Relaxed structures: Ni3InSnSe2

In Ni3InSnSe2, every Ni atom was replaced by Cu, Zn or Pd. Each began in the structure of Ni3InSnSe2, and the atoms and the lattice relaxed within its symmetry.

Ni3InSnSe2 (R-3m), relaxed in PBEsol (our DFT code):
{"group": "R-3m", "cell": {"a": 5.367, "c": 13.913}, "sites": [["In", "3a", 0, 0, 0], ["Ni", "9d", 0, 0.5, 0.5], ["Se", "6c", 0, 0, 0.287], ["Sn", "3b", 0, 0, 0.5]]}

Ni3InSnSe2 (R-3m), relaxed in LDA (GPAW):
{"group": "R-3m", "cell": {"a": 5.306, "c": 13.76}, "sites": [["In", "3a", 0, 0, 0], ["Ni", "9d", 0, 0.5, 0.5], ["Se", "6c", 0, 0, 0.2876], ["Sn", "3b", 0, 0, 0.5]]}

Ni3InSnSe2 (R-3m), relaxed in SG4 (VASP):
{"group": "R-3m", "cell": {"a": 5.345, "c": 13.928}, "sites": [["In", "3a", 0, 0, 0], ["Ni", "9d", 0, 0.5, 0.5], ["Se", "6c", 0, 0, 0.288], ["Sn", "3b", 0, 0, 0.5]]}

Cu3InSnSe2 (R-3m), relaxed in SG4 (VASP):
{"group": "R-3m", "cell": {"a": 5.589, "c": 14.128}, "sites": [["Cu", "9d", 0, 0.5, 0.5], ["In", "3a", 0, 0, 0], ["Se", "6c", 0, 0, 0.2901], ["Sn", "3b", 0, 0, 0.5]]}

Cu3InSnSe2 (R-3m), relaxed in r2SCAN (our DFT code):
{"group": "R-3m", "cell": {"a": 5.75, "c": 14.167}, "sites": [["Cu", "9d", 0, 0.5, 0.5], ["In", "3a", 0, 0, 0], ["Se", "6c", 0, 0, 0.2852], ["Sn", "3b", 0, 0, 0.5]]}

Cu3InSnSe2 (R-3m), relaxed in HSE06 (our DFT code):
{"group": "R-3m", "cell": {"a": 5.802, "c": 14.207}, "sites": [["Cu", "9d", 0, 0.5, 0.5], ["In", "3a", 0, 0, 0], ["Se", "6c", 0, 0, 0.2842], ["Sn", "3b", 0, 0, 0.5]]}

Zn3InSnSe2 (R-3m), unstable to distortion according to a learned potential, relaxed in SG4 (VASP):
{"group": "R-3m", "cell": {"a": 5.708, "c": 14.653}, "sites": [["In", "3a", 0, 0, 0], ["Se", "6c", 0, 0, 0.3057], ["Sn", "3b", 0, 0, 0.5], ["Zn", "9d", 0, 0.5, 0.5]]}

Zn3InSnSe2 (R-3m), unstable to distortion according to a learned potential, relaxed in r2SCAN (our DFT code):
{"group": "R-3m", "cell": {"a": 5.815, "c": 14.731}, "sites": [["In", "3a", 0, 0, 0], ["Se", "6c", 0, 0, 0.3025], ["Sn", "3b", 0, 0, 0.5], ["Zn", "9d", 0, 0.5, 0.5]]}

Zn3InSnSe2 (R-3m), unstable to distortion according to a learned potential, relaxed in HSE06 (our DFT code):
{"group": "R-3m", "cell": {"a": 5.838, "c": 14.775}, "sites": [["In", "3a", 0, 0, 0], ["Se", "6c", 0, 0, 0.3032], ["Sn", "3b", 0, 0, 0.5], ["Zn", "9d", 0, 0.5, 0.5]]}

Pd3InSnSe2 (R-3m), relaxed in LDA (GPAW):
{"group": "R-3m", "cell": {"a": 5.681, "c": 14.056}, "sites": [["In", "3a", 0, 0, 0], ["Pd", "9d", 0, 0.5, 0.5], ["Se", "6c", 0, 0, 0.295], ["Sn", "3b", 0, 0, 0.5]]}

Pd3InSnSe2 (R-3m), relaxed in SG4 (VASP):
{"group": "R-3m", "cell": {"a": 5.71, "c": 14.198}, "sites": [["In", "3a", 0, 0, 0], ["Pd", "9d", 0, 0.5, 0.5], ["Se", "6c", 0, 0, 0.295], ["Sn", "3b", 0, 0, 0.5]]}

Pd3InSnSe2 (R-3m), relaxed in r2SCAN (our DFT code):
{"group": "R-3m", "cell": {"a": 5.839, "c": 14.217}, "sites": [["In", "3a", 0, 0, 0], ["Pd", "9d", 0, 0.5, 0.5], ["Se", "6c", 0, 0, 0.2923], ["Sn", "3b", 0, 0, 0.5]]}

Pd3InSnSe2 (R-3m), relaxed in HSE06 (our DFT code):
{"group": "R-3m", "cell": {"a": 5.844, "c": 14.161}, "sites": [["In", "3a", 0, 0, 0], ["Pd", "9d", 0, 0.5, 0.5], ["Se", "6c", 0, 0, 0.291], ["Sn", "3b", 0, 0, 0.5]]}

Zn3InSnSe2 (R-3m), held on the lattice of Ni3InSnSe2, relaxed in PBEsol (our DFT code):
{"group": "R-3m", "cell": {"a": 5.367, "c": 13.913}, "sites": [["In", "3a", 0, 0, 0], ["Se", "6c", 0, 0, 0.3098], ["Sn", "3b", 0, 0, 0.5], ["Zn", "9d", 0, 0.5, 0.5]]}

Zn3InSnSe2 (R-3m), held on the lattice of Ni3InSnSe2, relaxed in SG4 (VASP):
{"group": "R-3m", "cell": {"a": 5.345, "c": 13.929}, "sites": [["In", "3a", 0, 0, 0], ["Se", "6c", 0, 0, 0.3105], ["Sn", "3b", 0, 0, 0.5], ["Zn", "9d", 0, 0.5, 0.5]]}

Zn3InSnSe2 (R-3m), held on the lattice of Ni3InSnSe2, relaxed in r2SCAN (our DFT code):
{"group": "R-3m", "cell": {"a": 5.441, "c": 13.98}, "sites": [["In", "3a", 0, 0, 0], ["Se", "6c", 0, 0, 0.3087], ["Sn", "3b", 0, 0, 0.5], ["Zn", "9d", 0, 0.5, 0.5]]}

Zn3InSnSe2 (R-3m), held on the lattice of Ni3InSnSe2, relaxed in HSE06 (our DFT code):
{"group": "R-3m", "cell": {"a": 5.45, "c": 13.924}, "sites": [["In", "3a", 0, 0, 0], ["Se", "6c", 0, 0, 0.3091], ["Sn", "3b", 0, 0, 0.5], ["Zn", "9d", 0, 0.5, 0.5]]}
